Relaxed surfaces of CaSrHf7O16 (R3)

Miller indices refer to the conventional cell with roughly a = 6.4 Å, c = 26.5 Å. A slab's termination, or an adsorbate's site, needn't be the most stable one. Unless it was free, the lattice is the bulk crystal's, which may come from another functional.

A (11-23) slab (4 Ca, 28 Hf, 64 O and 4 Sr atoms), relaxed in r2SCAN with the first 46 atoms held:
100
Lattice="9.5728 0 0 2.1069 10.797 0 0 0 26.3392" pbc="T T F"
O 2.736 3.535 10.81
O 5.808 4.471 10.813
O 6.532 8.065 10.821
O 9.073 1.666 11.217
O 10.593 9.444 11.211
O 3.919 10.368 11.221
Hf 5.429 6.395 11.424
Hf 1.485 1.786 11.592
Hf 2.808 8.58 11.6
Hf 7.466 0.411 11.676
Hf 4.659 3.041 11.739
Ca 8.172 4.009 11.677
Sr 8.862 7.611 11.673
Hf 5.977 9.845 11.766
Hf 2.029 5.213 11.932
O 3.546 1.248 12.127
O 6.476 2.213 12.082
O 7.95 9.991 12.202
O 0.902 3.56 12.52
O 1.66 7.148 12.54
O 4.726 8.084 12.547
O 7.025 6.026 12.616
O 4.095 5.067 12.662
O 7.895 0.324 13.72
O 1.263 1.365 13.677
O 4.425 2.872 13.809
O 2.736 9.139 13.798
O 5.808 10.075 13.801
O 8.486 4.251 14.199
O 1.812 5.175 14.21
O 9.073 7.27 14.205
Hf 3.322 1.203 14.413
Hf 0.701 3.387 14.588
Hf 1.485 7.39 14.581
Sr 6.755 2.418 14.662
Hf 7.466 6.015 14.665
Hf 4.659 8.645 14.728
Ca 8.172 9.613 14.666
Hf 3.87 4.652 14.755
Hf 9.495 0.02 14.921
O 3.546 6.852 15.116
O 6.476 7.817 15.071
O 5.843 4.798 15.191
O 9.126 1.955 15.529
O 2.619 2.891 15.536
O 10.475 9.164 15.509
O 3.373 1.278 7.741
O 6.344 2.467 7.705
O 7.818 9.748 7.708
O 4.862 8.547 7.919
O 2.315 10.672 7.941
O 1.06 3.882 8.219
O 3.961 4.702 8.202
O 1.697 6.729 8.153
Hf 5.341 0.818 8.429
Sr 8.808 2.025 8.545
Hf 3.638 6.909 8.644
Hf 2.808 2.984 8.694
Ca 10.247 9.237 8.687
Hf 5.885 4.141 8.806
Hf 9.666 5.603 8.795
Hf 6.744 8.397 8.776
Hf 3.991 10.4 8.848
O 7.934 4.449 8.978
O 8.586 7.387 8.97
O 5.692 6.393 9.132
O 1.618 1.542 9.575
O 2.998 8.683 9.556
O 6.975 0.454 9.653
O 4.749 2.485 9.683
O 6.177 10.277 9.679
O 9.961 5.516 10.736
O 3.371 6.508 10.662
O 4.957 0.817 15.602
O 4.095 10.701 15.674
O 10.17 3.943 16.654
O 7.935 5.901 16.69
O 10.873 6.951 16.659
O 3.717 4.874 16.752
O 4.459 8.519 16.797
O 9.25 0.032 17.192
O 6.975 2.064 17.34
O 8.522 9.919 17.42
Hf 5.277 0.853 17.543
Hf 9.034 2.314 17.538
Hf 3.454 6.791 17.501
Ca 6.06 4.431 17.648
Hf 10.315 8.841 17.561
Hf 2.549 3.438 17.651
Hf 3.825 10.317 17.69
Sr 6.809 8.019 17.803
Hf 9.576 5.595 17.908
O 1.389 1.732 18.141
O 4.33 2.596 18.09
O 5.767 10.533 18.197
O 5.106 6.39 18.405
O 2.607 8.688 18.437
O 1.982 5.154 18.589
O 9.238 7.479 18.623
O 8.584 3.966 18.65
